Relaxed structures: Fm-3m CaF2(111) on P63mc CuI(11-20)

4 cells of CaF2(111) on 1 of CuI(11-20), with [1-21] along [0001]; the film is strained by +4.8% and −4.9% in the plane and +0.6% along its normal. The learned potential PET-MAD placed the film on the substrate, for up to three pairs of terminations. DFT then relaxed up to 6 Å on each side of the interface, with the rest of the substrate held and the rest of the film rigid, and the same atoms of each slab alone.

The interface (24 Ca, 18 Cu, 48 F and 18 I atoms), relaxed in r2SCAN+rVV10:
108
Lattice="6.9639 0 0 0 7.3022 0 0 0 50.4" pbc="T T F"
I 1.312 2.45 6.797
I 4.803 4.864 6.805
Cu 3.454 3.116 8.059
Cu 6.943 4.194 8.08
Cu 0.102 1.648 8.855
Cu 3.582 5.674 8.855
I 4.588 1.029 9.02
I 1.107 6.29 9.023
Cu 3.58 2.435 10.883
Cu 0.1 4.87 10.877
I 1.001 2.471 11.136
I 4.482 4.836 11.133
Cu 0.002 1.217 13.165
I 4.383 1.217 13.165
I 0.901 6.085 13.165
Cu 3.484 6.085 13.165
I 0.901 2.434 15.273
Cu 3.484 2.434 15.273
Cu 0.002 4.868 15.273
I 4.383 4.868 15.273
Cu 0.002 1.217 17.381
I 4.383 1.217 17.381
I 0.901 6.085 17.381
Cu 3.484 6.085 17.381
I 0.936 2.426 19.467
Cu 3.513 2.43 19.539
Cu 0.055 4.87 19.521
I 4.425 4.85 19.463
I 4.473 1.109 21.535
Cu 0.084 1.183 21.559
Cu 3.478 5.952 21.587
I 0.919 6.029 21.674
Cu 3.318 2.94 22.811
I 1.035 2.326 23.661
Cu 0.019 4.669 23.672
I 4.436 4.962 23.763
F 0.081 5.204 25.753
F 6.3 1.523 26.344
F 2.855 3.315 26.336
F 2.851 7.067 26.256
Ca 4.074 1.532 26.989
Ca 0.581 3.343 26.994
Ca 0.587 7.034 26.989
Ca 3.821 5.195 27.057
F 5.268 3.545 27.714
F 5.255 6.836 27.72
F 1.727 1.526 27.857
F 1.687 5.198 27.886
F 4.048 1.536 29.266
F 0.454 3.356 29.356
F 3.914 5.187 29.384
F 0.447 7.017 29.359
Ca 1.625 1.535 30.14
Ca 5.142 3.373 30.112
Ca 5.143 7.001 30.114
Ca 1.627 5.187 30.167
F 6.293 1.537 30.938
F 2.824 3.335 30.92
F 6.299 5.185 30.937
F 2.824 7.038 30.92
F 1.554 1.535 32.476
F 5.036 3.361 32.476
F 1.554 5.186 32.476
F 5.036 7.012 32.476
Ca 6.224 1.536 33.272
Ca 2.742 3.361 33.272
Ca 6.224 5.187 33.272
Ca 2.742 7.012 33.272
F 3.93 1.534 34.068
F 0.448 3.36 34.068
F 3.93 5.185 34.068
F 0.448 7.011 34.068
F 6.197 1.535 35.627
F 2.715 3.361 35.627
F 6.197 5.186 35.627
F 2.715 7.012 35.627
Ca 3.903 1.536 36.423
Ca 0.421 3.361 36.423
Ca 3.903 5.187 36.423
Ca 0.421 7.012 36.423
F 1.609 1.534 37.219
F 5.091 3.36 37.219
F 1.609 5.185 37.219
F 5.091 7.011 37.219
F 3.833 1.533 38.778
F 0.351 3.359 38.778
F 3.833 5.184 38.778
F 0.351 7.01 38.778
Ca 1.53 1.533 39.579
Ca 5.012 3.359 39.579
Ca 1.53 5.185 39.579
Ca 5.012 7.01 39.579
F 6.185 1.533 40.375
F 2.703 3.358 40.375
F 6.185 5.184 40.375
F 2.703 7.009 40.375
F 1.434 1.532 41.907
F 4.916 3.358 41.907
F 1.434 5.183 41.907
F 4.916 7.008 41.907
Ca 6.105 1.532 42.708
Ca 2.623 3.357 42.708
Ca 6.105 5.183 42.708
Ca 2.623 7.008 42.708
F 3.749 1.531 43.533
F 0.267 3.357 43.533
F 3.749 5.182 43.533
F 0.267 7.008 43.533

The strained slab of Fm-3m CaF2(111) alone (24 Ca and 48 F atoms), relaxed in r2SCAN+rVV10:
72
Lattice="6.9639 0 0 0 7.3022 0 0 0 30.72" pbc="T T F"
F 6.392 1.519 6.704
F 2.91 3.344 6.703
F 6.394 5.17 6.704
F 2.91 6.996 6.704
Ca 4.036 1.519 7.515
Ca 0.553 3.345 7.515
Ca 4.034 5.17 7.515
Ca 0.554 6.996 7.515
F 1.744 1.52 8.311
F 5.225 3.345 8.311
F 1.744 5.17 8.312
F 5.225 6.995 8.312
F 3.96 1.52 9.844
F 0.477 3.345 9.845
F 3.959 5.17 9.845
F 0.478 6.996 9.844
Ca 1.651 1.52 10.642
Ca 5.134 3.345 10.642
Ca 1.652 5.171 10.643
Ca 5.133 6.996 10.643
F 6.309 1.52 11.437
F 2.827 3.345 11.438
F 6.309 5.171 11.437
F 2.827 6.997 11.437
F 1.564 1.52 12.989
F 5.046 3.346 12.989
F 1.564 5.171 12.989
F 5.046 6.997 12.989
Ca 6.234 1.52 13.785
Ca 2.752 3.346 13.785
Ca 6.234 5.171 13.785
Ca 2.752 6.997 13.785
F 3.94 1.519 14.581
F 0.458 3.344 14.581
F 3.94 5.17 14.581
F 0.458 6.996 14.581
F 6.207 1.52 16.14
F 2.725 3.346 16.14
F 6.207 5.171 16.14
F 2.725 6.997 16.14
Ca 3.913 1.52 16.936
Ca 0.431 3.346 16.936
Ca 3.913 5.171 16.936
Ca 0.431 6.997 16.936
F 1.619 1.519 17.732
F 5.101 3.344 17.732
F 1.619 5.17 17.732
F 5.101 6.996 17.732
F 3.843 1.518 19.29
F 0.361 3.343 19.29
F 3.843 5.169 19.29
F 0.361 6.995 19.29
Ca 1.54 1.518 20.091
Ca 5.022 3.344 20.091
Ca 1.54 5.169 20.091
Ca 5.022 6.995 20.091
F 6.195 1.518 20.888
F 2.713 3.343 20.888
F 6.195 5.169 20.888
F 2.713 6.994 20.888
F 1.444 1.517 22.419
F 4.926 3.342 22.419
F 1.444 5.168 22.419
F 4.926 6.993 22.419
Ca 6.115 1.517 23.221
Ca 2.633 3.342 23.221
Ca 6.115 5.168 23.221
Ca 2.633 6.993 23.221
F 3.759 1.516 24.046
F 0.277 3.342 24.046
F 3.759 5.167 24.046
F 0.277 6.993 24.046
